Relaxed structures from a DFT study of CHNH2 adsorbed on Si-terminated hexagonal MoSi2(10-11)

They can include metastable forms and reference structures, such as a clean host or a free molecule. Learned potentials proposed many of the starting structures, and made any amorphous part.

A slab (CH3Mo18NSi42), relaxed in rev-vdW-DF2 with the first 27 atoms held:
65
Lattice="10.3614 0 0 -1.1248 10.3002 0 0 0 22.5" pbc="T T F"
Si 4.466 0.665 6
Si 9.451 2.389 6.018
Si 7.545 4.098 6
Si 2.169 5.822 6.018
Si 0.262 7.532 6
Si 5.248 9.255 6.018
Si 1.502 1.751 6.596
Si 4.58 5.184 6.596
Si 7.659 8.617 6.596
Si 7.383 1.099 7.139
Mo 5.476 2.832 7.148
Si 0.1 4.532 7.139
Mo 8.555 6.265 7.148
Si 3.179 7.965 7.139
Mo 1.273 9.699 7.148
Mo 9.818 0.487 7.717
Mo 2.536 3.92 7.717
Mo 5.614 7.354 7.717
Si 3.408 1.566 8.296
Mo 8.417 3.292 8.287
Si 6.487 4.999 8.296
Mo 1.134 6.726 8.287
Si -0.796 8.433 8.296
Mo 4.213 10.159 8.287
Si 0.491 2.657 8.839
Si 3.57 6.09 8.839
Si 6.649 9.524 8.839
Si 1.395 0.371 9.366
Si 6.356 2.108 9.428
Si 4.455 3.806 9.368
Si 9.439 5.537 9.424
Si 7.546 7.236 9.377
Si 2.162 8.969 9.425
Si 8.792 1.456 10.028
Si 1.495 4.918 10.078
Si 4.566 8.34 10.078
Mo 2.35 2.558 10.481
Mo 5.425 5.979 10.509
Mo 8.497 9.42 10.484
Si 4.278 0.842 10.577
Si 7.343 4.258 10.639
Si 0.077 7.707 10.583
Mo 9.8 3.628 11.134
Mo 6.705 0.191 11.18
Mo 2.501 7.075 11.178
Mo 5.231 3.028 11.633
Mo 8.345 6.496 11.619
Mo 1.051 9.928 11.605
Si 0.292 1.281 11.831
Si 3.376 4.717 11.847
Si 6.456 8.15 11.835
Si 7.701 2.322 12.204
Si 0.387 5.832 12.215
Si 3.458 9.312 12.232
Si 3.182 1.716 12.837
Si 1.491 3.449 12.824
Si 4.515 6.919 12.834
Si 9.41 8.599 12.827
Si 7.664 10.289 12.837
Si 6.391 5.47 12.927
C 6.09 3.732 13.608
N 7.359 2.989 13.972
H 8.097 3.57 14.4
H 5.383 3.695 14.445
H 7.151 2.204 14.604

A slab (CH3Mo18NSi42), relaxed in rev-vdW-DF2 with the first 27 atoms held:
65
Lattice="10.3614 0 0 -1.1248 10.3002 0 0 0 22.5" pbc="T T F"
Si 4.466 0.665 6
Si 9.451 2.389 6.018
Si 7.545 4.098 6
Si 2.169 5.822 6.018
Si 0.262 7.532 6
Si 5.248 9.255 6.018
Si 1.502 1.751 6.596
Si 4.58 5.184 6.596
Si 7.659 8.617 6.596
Si 7.383 1.099 7.139
Mo 5.476 2.832 7.148
Si 0.1 4.532 7.139
Mo 8.555 6.265 7.148
Si 3.179 7.965 7.139
Mo 1.273 9.699 7.148
Mo 9.818 0.487 7.717
Mo 2.536 3.92 7.717
Mo 5.614 7.354 7.717
Si 3.408 1.566 8.296
Mo 8.417 3.292 8.287
Si 6.487 4.999 8.296
Mo 1.134 6.726 8.287
Si -0.796 8.433 8.296
Mo 4.213 10.159 8.287
Si 0.491 2.657 8.839
Si 3.57 6.09 8.839
Si 6.649 9.524 8.839
Si 1.392 0.373 9.371
Si 6.358 2.082 9.438
Si 4.472 3.796 9.359
Si 9.444 5.553 9.401
Si 7.546 7.241 9.367
Si 2.16 8.983 9.435
Si 8.796 1.476 10.148
Si 1.494 4.921 10.06
Si 4.561 8.348 10.077
Mo 2.343 2.564 10.482
Mo 5.425 5.979 10.472
Mo 8.493 9.425 10.49
Si 4.281 0.842 10.596
Si 7.347 4.259 10.593
Si 0.069 7.713 10.578
Mo 9.805 3.689 11.074
Mo 6.737 0.157 11.245
Mo 2.502 7.076 11.168
Mo 5.222 3.062 11.591
Mo 8.345 6.458 11.591
Mo 1.03 9.933 11.614
Si 3.39 4.733 11.808
Si 6.428 8.048 11.816
Si 0.311 1.331 11.948
Si 7.537 2.39 12.214
Si 0.393 5.838 12.198
Si 3.451 9.287 12.244
Si 3.206 1.741 12.845
Si 1.504 3.532 12.802
Si 6.267 5.144 12.822
Si 9.373 8.528 12.82
Si 4.539 6.862 12.852
Si 7.545 10.061 12.891
C 9.602 1.275 13.603
N 8.619 2.383 13.834
H 9.077 3.304 13.955
H 10.21 1.084 14.496
H 8.043 2.19 14.669

A slab (CH3Mo18NSi42), relaxed in rev-vdW-DF2 with the first 27 atoms held:
65
Lattice="10.3614 0 0 -1.1248 10.3002 0 0 0 22.5" pbc="T T F"
Si 4.466 0.665 6
Si 9.451 2.389 6.018
Si 7.545 4.098 6
Si 2.169 5.822 6.018
Si 0.262 7.532 6
Si 5.248 9.255 6.018
Si 1.502 1.751 6.596
Si 4.58 5.184 6.596
Si 7.659 8.617 6.596
Si 7.383 1.099 7.139
Mo 5.476 2.832 7.148
Si 0.1 4.532 7.139
Mo 8.555 6.265 7.148
Si 3.179 7.965 7.139
Mo 1.273 9.699 7.148
Mo 9.818 0.487 7.717
Mo 2.536 3.92 7.717
Mo 5.614 7.354 7.717
Si 3.408 1.566 8.296
Mo 8.417 3.292 8.287
Si 6.487 4.999 8.296
Mo 1.134 6.726 8.287
Si -0.796 8.433 8.296
Mo 4.213 10.159 8.287
Si 0.491 2.657 8.839
Si 3.57 6.09 8.839
Si 6.649 9.524 8.839
Si 1.391 0.377 9.371
Si 6.367 2.11 9.424
Si 4.463 3.799 9.386
Si 9.434 5.53 9.43
Si 7.554 7.25 9.375
Si 2.158 8.967 9.421
Si 8.77 1.485 10.084
Si 1.482 4.916 10.072
Si 4.557 8.335 10.071
Si 4.271 0.825 10.541
Mo 2.34 2.546 10.512
Mo 5.426 5.986 10.478
Mo 8.501 9.431 10.491
Si 7.355 4.26 10.601
Si 0.069 7.703 10.567
Mo 6.695 0.178 11.133
Mo 9.777 3.611 11.182
Mo 2.504 7.065 11.17
Mo 5.259 3.03 11.623
Mo 8.335 6.489 11.611
Mo 1.074 9.89 11.579
Si 3.445 4.726 11.847
Si 6.433 8.113 11.848
Si 0.358 1.279 11.988
Si 7.666 2.359 12.243
Si 3.465 9.295 12.209
Si 0.357 5.887 12.263
Si 1.496 3.716 12.72
Si 3.305 1.671 12.835
Si 6.292 5.158 12.831
Si 4.552 6.89 12.844
Si 9.392 8.598 12.812
Si 7.5 10.234 12.804
N 0.733 1.507 13.998
C 1.91 2.412 14.04
H 0.918 0.563 14.377
H -0.092 1.906 14.47
H 2.201 2.704 15.058

A slab (CH3Mo18NSi42), relaxed in rev-vdW-DF2 with the first 27 atoms held:
65
Lattice="10.3614 0 0 -1.1248 10.3002 0 0 0 22.5" pbc="T T F"
Si 4.466 0.665 6
Si 9.451 2.389 6.018
Si 7.545 4.098 6
Si 2.169 5.822 6.018
Si 0.262 7.532 6
Si 5.248 9.255 6.018
Si 1.502 1.751 6.596
Si 4.58 5.184 6.596
Si 7.659 8.617 6.596
Si 7.383 1.099 7.139
Mo 5.476 2.832 7.148
Si 0.1 4.532 7.139
Mo 8.555 6.265 7.148
Si 3.179 7.965 7.139
Mo 1.273 9.699 7.148
Mo 9.818 0.487 7.717
Mo 2.536 3.92 7.717
Mo 5.614 7.354 7.717
Si 3.408 1.566 8.296
Mo 8.417 3.292 8.287
Si 6.487 4.999 8.296
Mo 1.134 6.726 8.287
Si -0.796 8.433 8.296
Mo 4.213 10.159 8.287
Si 0.491 2.657 8.839
Si 3.57 6.09 8.839
Si 6.649 9.524 8.839
Si 1.395 0.371 9.351
Si 6.364 2.12 9.426
Si 4.464 3.8 9.404
Si 9.443 5.525 9.427
Si 7.547 7.232 9.371
Si 2.161 8.958 9.421
Si 8.773 1.482 10.045
Si 1.497 4.925 10.103
Si 4.567 8.336 10.081
Mo 2.362 2.554 10.49
Mo 5.407 5.981 10.493
Mo 8.494 9.421 10.486
Si 4.265 0.834 10.578
Si 7.34 4.26 10.612
Si 0.06 7.684 10.568
Mo 6.747 0.189 11.061
Mo 9.789 3.626 11.162
Mo 2.502 7.07 11.222
Mo 8.329 6.481 11.61
Mo 1.009 9.893 11.565
Mo 5.297 2.994 11.696
Si 0.246 1.26 11.827
Si 6.473 8.161 11.845
Si 3.418 4.707 11.867
Si 7.716 2.362 12.216
Si 0.362 5.869 12.253
Si 3.41 9.403 12.278
Si 8.744 0.013 12.841
Si 1.419 3.499 12.823
Si 6.297 5.172 12.85
Si 4.599 6.925 12.839
Si 9.364 8.575 12.827
Si 2.727 1.568 12.904
C 4.497 1.748 13.534
N 4.995 0.332 13.819
H 6.024 0.327 13.922
H 4.638 2.347 14.444
H 3.463 10.282 14.701

A slab (CH3Mo18NSi42), relaxed in rev-vdW-DF2 with the first 27 atoms held:
65
Lattice="10.3614 0 0 -1.1248 10.3002 0 0 0 22.5" pbc="T T F"
Si 4.466 0.665 6
Si 9.451 2.389 6.018
Si 7.545 4.098 6
Si 2.169 5.822 6.018
Si 0.262 7.532 6
Si 5.248 9.255 6.018
Si 1.502 1.751 6.596
Si 4.58 5.184 6.596
Si 7.659 8.617 6.596
Si 7.383 1.099 7.139
Mo 5.476 2.832 7.148
Si 0.1 4.532 7.139
Mo 8.555 6.265 7.148
Si 3.179 7.965 7.139
Mo 1.273 9.699 7.148
Mo 9.818 0.487 7.717
Mo 2.536 3.92 7.717
Mo 5.614 7.354 7.717
Si 3.408 1.566 8.296
Mo 8.417 3.292 8.287
Si 6.487 4.999 8.296
Mo 1.134 6.726 8.287
Si -0.796 8.433 8.296
Mo 4.213 10.159 8.287
Si 0.491 2.657 8.839
Si 3.57 6.09 8.839
Si 6.649 9.524 8.839
Si 1.388 0.368 9.38
Si 6.363 2.11 9.425
Si 4.466 3.807 9.373
Si 9.437 5.528 9.425
Si 7.55 7.24 9.373
Si 2.162 8.974 9.426
Si 8.76 1.481 10.075
Si 1.485 4.908 10.084
Si 4.559 8.345 10.076
Mo 2.338 2.555 10.482
Mo 5.42 5.992 10.481
Si 0.083 7.689 10.54
Mo 8.504 9.417 10.513
Si 4.276 0.839 10.588
Si 7.354 4.268 10.586
Mo 6.689 0.193 11.177
Mo 9.785 3.615 11.208
Mo 2.502 7.051 11.168
Mo 5.261 3.057 11.611
Mo 8.343 6.476 11.616
Mo 1.061 9.909 11.628
Si 0.347 1.291 11.798
Si 3.389 4.705 11.836
Si 6.449 8.115 11.797
Si 0.374 5.876 12.237
Si 3.459 9.27 12.242
Si 7.634 2.425 12.265
Si 8.703 0.102 12.727
Si 3.243 1.732 12.818
Si 1.488 3.451 12.832
Si 6.304 5.176 12.821
Si 4.551 6.874 12.829
Si -0.89 8.524 12.796
C 8.412 9.454 14.23
H 6.975 8.017 14.684
H 9.057 10.145 14.789
N 7.685 8.624 15.093
H 7.464 8.968 16.023
